Relaxed structures: Pnma MoO3(100) on Fm-3m NaI(110)

6 cells of MoO3(100) on 3 of NaI(110), with [001] along [1-1-2]; the film is strained by +0.1% and −0.1% in the plane and +0.2% along its normal. The learned potential PET-MAD placed the film on the substrate, for up to three pairs of terminations. DFT then relaxed up to 6 Å on each side of the interface, with the rest of the substrate held and the rest of the film rigid, and the same atoms of each slab alone.

The interface (24 I, 36 Mo, 24 Na and 108 O atoms), relaxed in r2SCAN+rVV10:
192
Lattice="4.512 6.3809 0 -9.0239 6.3809 0 0 0 51.2" pbc="T T F"
I -6.766 6.383 6.561
I -2.254 6.383 6.561
I 2.258 6.383 6.561
Na -2.259 3.196 6.82
Na 2.253 3.196 6.82
Na -2.259 9.577 6.82
Na -9.019 6.384 8.751
Na -4.507 6.384 8.751
Na 0.005 6.384 8.751
I -4.513 3.192 8.883
I -0.001 3.192 8.883
I -4.513 9.573 8.883
Na -2.256 3.19 11.103
Na 2.256 3.19 11.103
I -6.768 6.381 11.103
I -2.256 6.381 11.103
I 2.256 6.381 11.103
Na -2.256 9.571 11.103
Na 0 0 13.359
I -4.512 3.19 13.359
I 0 3.19 13.359
Na -4.512 6.381 13.359
Na 0 6.381 13.359
I -4.512 9.571 13.359
Na -2.256 3.19 15.615
Na 2.256 3.19 15.615
I -6.768 6.381 15.615
I -2.256 6.381 15.615
I 2.256 6.381 15.615
Na -2.256 9.571 15.615
I 0.003 3.181 17.888
Na -9.021 6.38 17.903
Na -4.512 6.378 17.887
Na -0.018 6.37 17.896
I -4.526 9.575 17.877
I -0.003 9.562 17.858
Na -2.276 9.567 20.125
Na -2.262 3.171 20.171
I -6.725 6.396 20.198
I -2.294 6.361 20.201
I 2.222 6.356 20.183
Na 2.25 3.185 20.256
Na 0.005 0.011 22.306
I -0.056 9.516 22.294
I -0.072 3.135 22.413
Na -0.05 6.313 22.387
I -4.429 9.64 22.391
Na -4.5 6.378 22.494
O -3.635 7.335 24.645
O -2.763 2.099 24.673
O 2.351 3.516 24.69
O -5.886 4.779 24.709
O -0.55 5.71 24.688
O -8.88 6.521 24.672
Mo -2.939 2.175 26.331
Mo 2.303 3.263 26.337
Mo -5.97 4.34 26.326
Mo -0.692 5.411 26.341
Mo -3.715 7.479 26.322
O -2.455 9.28 26.33
O -1.709 3.99 26.416
Mo -8.975 6.441 26.352
O -7.697 8.197 26.494
O 3.536 5.052 26.592
O 0.571 7.161 26.645
O -4.723 6.117 26.704
O -4.294 3.499 26.779
O -5.02 8.823 26.803
O -1.247 1.385 26.898
O 0.943 4.553 26.885
O -7.33 5.608 26.916
O -2.033 6.697 26.891
O -2.769 2.473 28.674
O -5.81 4.53 28.654
O -0.545 5.613 28.674
O -8.791 6.703 28.697
O -3.515 7.793 28.677
O -6.546 9.879 28.673
O -0.099 3.037 29.01
O -3.143 5.176 28.999
O 2.139 6.231 29.001
O -6.106 7.276 28.997
O -0.839 8.341 28.999
O -3.882 10.486 29.007
Mo -1.104 1.627 29.219
Mo -4.12 3.745 29.217
Mo 1.146 4.811 29.216
Mo -7.121 5.871 29.216
Mo -1.86 6.941 29.217
Mo -4.869 9.065 29.218
O -1.207 1.482 30.878
O -4.215 3.609 30.878
O 1.049 4.672 30.878
O -7.223 5.736 30.878
O -1.959 6.799 30.878
O -4.967 8.926 30.878
O -1.578 4.131 31.503
O -4.586 6.258 31.503
O 0.678 7.322 31.503
O -7.594 8.385 31.503
O -2.33 9.449 31.503
O -5.338 11.576 31.503
Mo -1.471 4.265 33.168
Mo -4.479 6.392 33.168
Mo 0.785 7.456 33.168
Mo -7.487 8.519 33.168
Mo -2.223 9.583 33.168
Mo -5.231 11.71 33.168
O -2.706 2.473 33.388
O -5.714 4.6 33.388
O -0.45 5.664 33.388
O -8.722 6.727 33.388
O -3.458 7.791 33.388
O -6.466 9.918 33.388
O -0.134 2.95 33.702
O -3.142 5.077 33.702
O 2.122 6.141 33.702
O -6.15 7.204 33.702
O -0.886 8.268 33.702
O -3.894 10.395 33.702
O -1.653 4.018 35.519
O -4.661 6.145 35.519
O 0.603 7.209 35.519
O -7.669 8.272 35.519
O -2.405 9.335 35.519
O -5.413 11.463 35.519
O -1.333 1.302 35.835
O -4.341 3.429 35.835
O 0.923 4.492 35.835
O -7.349 5.556 35.835
O -2.085 6.619 35.835
O -5.093 8.746 35.835
Mo -0.318 2.706 36.052
Mo -3.326 4.833 36.052
Mo 1.938 5.896 36.052
Mo -6.334 6.96 36.052
Mo -1.07 8.023 36.052
Mo -4.078 10.15 36.052
O -0.219 2.841 37.718
O -3.227 4.968 37.718
O 2.037 6.031 37.718
O -6.235 7.095 37.718
O -0.971 8.158 37.718
O -3.979 10.285 37.718
O -2.844 2.301 38.307
O -5.851 4.428 38.307
O -0.587 5.491 38.307
O -8.86 6.555 38.307
O -3.595 7.618 38.307
O -6.604 9.745 38.307
Mo -2.938 2.17 39.972
Mo -5.946 4.297 39.972
Mo -0.682 5.36 39.972
Mo -8.954 6.424 39.972
Mo -3.69 7.487 39.972
Mo -6.698 9.614 39.972
O -1.678 3.948 40.198
O -4.686 6.075 40.198
O 0.578 7.139 40.198
O -7.694 8.202 40.198
O -2.43 9.266 40.198
O -5.438 11.393 40.198
O -1.261 1.349 40.5
O -4.269 3.476 40.5
O 0.995 4.539 40.5
O -7.277 5.603 40.5
O -2.013 6.666 40.5
O -5.021 8.793 40.5
O -2.774 2.402 42.332
O -5.782 4.529 42.332
O -0.518 5.592 42.332
O -8.79 6.656 42.332
O -3.526 7.719 42.332
O -6.534 9.846 42.332
O -0.094 2.997 42.661
O -3.102 5.124 42.661
O 2.162 6.187 42.661
O -6.11 7.251 42.661
O -0.846 8.314 42.661
O -3.854 10.441 42.661
Mo -1.1 1.585 42.876
Mo -4.108 3.712 42.876
Mo 1.156 4.776 42.876
Mo -7.116 5.839 42.876
Mo -1.852 6.903 42.876
Mo -4.86 9.03 42.876
O -1.199 1.443 44.532
O -4.207 3.57 44.532
O 1.057 4.634 44.532
O -7.215 5.697 44.532
O -1.951 6.761 44.532
O -4.959 8.887 44.532

The strained slab of Pnma MoO3(100) alone (36 Mo and 108 O atoms), relaxed in r2SCAN+rVV10:
144
Lattice="4.512 6.3809 0 -9.0239 6.3809 0 0 0 33.6" pbc="T T F"
O 0.153 0.224 6.927
O -2.855 2.351 6.927
O 2.409 3.415 6.927
O -5.863 4.479 6.927
O -0.598 5.543 6.927
O -3.607 7.669 6.927
Mo 0.055 0.086 8.584
Mo -2.953 2.213 8.584
Mo 2.311 3.277 8.584
Mo -5.961 4.34 8.584
Mo -0.697 5.404 8.583
Mo -3.705 7.531 8.584
O 1.31 1.86 8.801
O -1.698 3.987 8.802
O 3.566 5.051 8.802
O -4.705 6.114 8.801
O 0.558 7.178 8.801
O -2.45 9.305 8.802
O -1.276 1.394 9.119
O -4.284 3.521 9.119
O 0.98 4.584 9.119
O -7.292 5.647 9.119
O -2.028 6.711 9.119
O -5.036 8.838 9.119
O 0.232 0.332 10.947
O -2.776 2.459 10.947
O 2.488 3.522 10.947
O -5.784 4.586 10.947
O -0.52 5.649 10.947
O -3.528 7.776 10.947
O -0.1 3.054 11.26
O -3.108 5.181 11.26
O 2.157 6.244 11.259
O -6.115 7.308 11.26
O -0.851 8.371 11.259
O -3.859 10.498 11.259
Mo -1.098 1.641 11.477
Mo -4.106 3.768 11.477
Mo 1.159 4.832 11.477
Mo -7.114 5.895 11.477
Mo -1.85 6.959 11.477
Mo -4.858 9.086 11.477
O -1.197 1.503 13.139
O -4.205 3.63 13.139
O 1.059 4.694 13.139
O -7.213 5.757 13.139
O -1.949 6.821 13.139
O -4.957 8.947 13.139
O -1.567 4.153 13.763
O -4.575 6.28 13.763
O 0.689 7.343 13.763
O -7.583 8.407 13.763
O -2.319 9.47 13.763
O -5.327 11.597 13.763
Mo -1.461 4.287 15.429
Mo -4.469 6.414 15.429
Mo 0.795 7.477 15.429
Mo -7.477 8.541 15.429
Mo -2.213 9.604 15.429
Mo -5.221 11.731 15.429
O -2.695 2.495 15.649
O -5.703 4.622 15.649
O -0.439 5.685 15.649
O -8.711 6.749 15.649
O -3.447 7.812 15.649
O -6.455 9.939 15.649
O -0.123 2.972 15.962
O -3.131 5.099 15.962
O 2.133 6.162 15.962
O -6.139 7.226 15.962
O -0.875 8.289 15.962
O -3.883 10.416 15.962
O -1.642 4.04 17.779
O -4.65 6.167 17.779
O 0.614 7.23 17.779
O -7.658 8.293 17.779
O -2.394 9.357 17.779
O -5.402 11.484 17.779
O -1.322 1.323 18.096
O -4.33 3.45 18.096
O 0.934 4.513 18.096
O -7.338 5.577 18.096
O -2.074 6.64 18.096
O -5.082 8.767 18.096
Mo -0.307 2.727 18.313
Mo -3.315 4.854 18.313
Mo 1.949 5.918 18.313
Mo -6.323 6.981 18.313
Mo -1.059 8.045 18.313
Mo -4.067 10.171 18.313
O -0.209 2.862 19.978
O -3.216 4.989 19.978
O 2.047 6.053 19.978
O -6.224 7.116 19.978
O -0.961 8.179 19.978
O -3.968 10.306 19.978
O -2.833 2.322 20.568
O -5.841 4.449 20.568
O -0.577 5.513 20.568
O -8.849 6.576 20.568
O -3.585 7.64 20.568
O -6.593 9.767 20.568
Mo -2.927 2.191 22.233
Mo -5.935 4.318 22.233
Mo -0.671 5.382 22.233
Mo -8.943 6.445 22.233
Mo -3.679 7.509 22.233
Mo -6.687 9.636 22.233
O -1.668 3.97 22.459
O -4.676 6.097 22.459
O 0.588 7.16 22.459
O -7.684 8.224 22.459
O -2.42 9.287 22.459
O -5.428 11.414 22.459
O -1.25 1.37 22.761
O -4.258 3.497 22.761
O 1.006 4.561 22.761
O -7.266 5.624 22.761
O -2.002 6.688 22.761
O -5.01 8.815 22.761
O -2.764 2.423 24.593
O -5.772 4.55 24.593
O -0.508 5.614 24.593
O -8.78 6.677 24.593
O -3.516 7.741 24.593
O -6.524 9.867 24.593
O -0.083 3.018 24.922
O -3.091 5.145 24.922
O 2.172 6.209 24.922
O -6.1 7.272 24.922
O -0.835 8.336 24.922
O -3.844 10.463 24.922
Mo -1.089 1.607 25.137
Mo -4.097 3.734 25.137
Mo 1.167 4.797 25.137
Mo -7.105 5.861 25.137
Mo -1.841 6.924 25.137
Mo -4.849 9.051 25.137
O -1.189 1.465 26.793
O -4.197 3.591 26.793
O 1.067 4.655 26.793
O -7.205 5.718 26.793
O -1.941 6.782 26.793
O -4.949 8.909 26.793
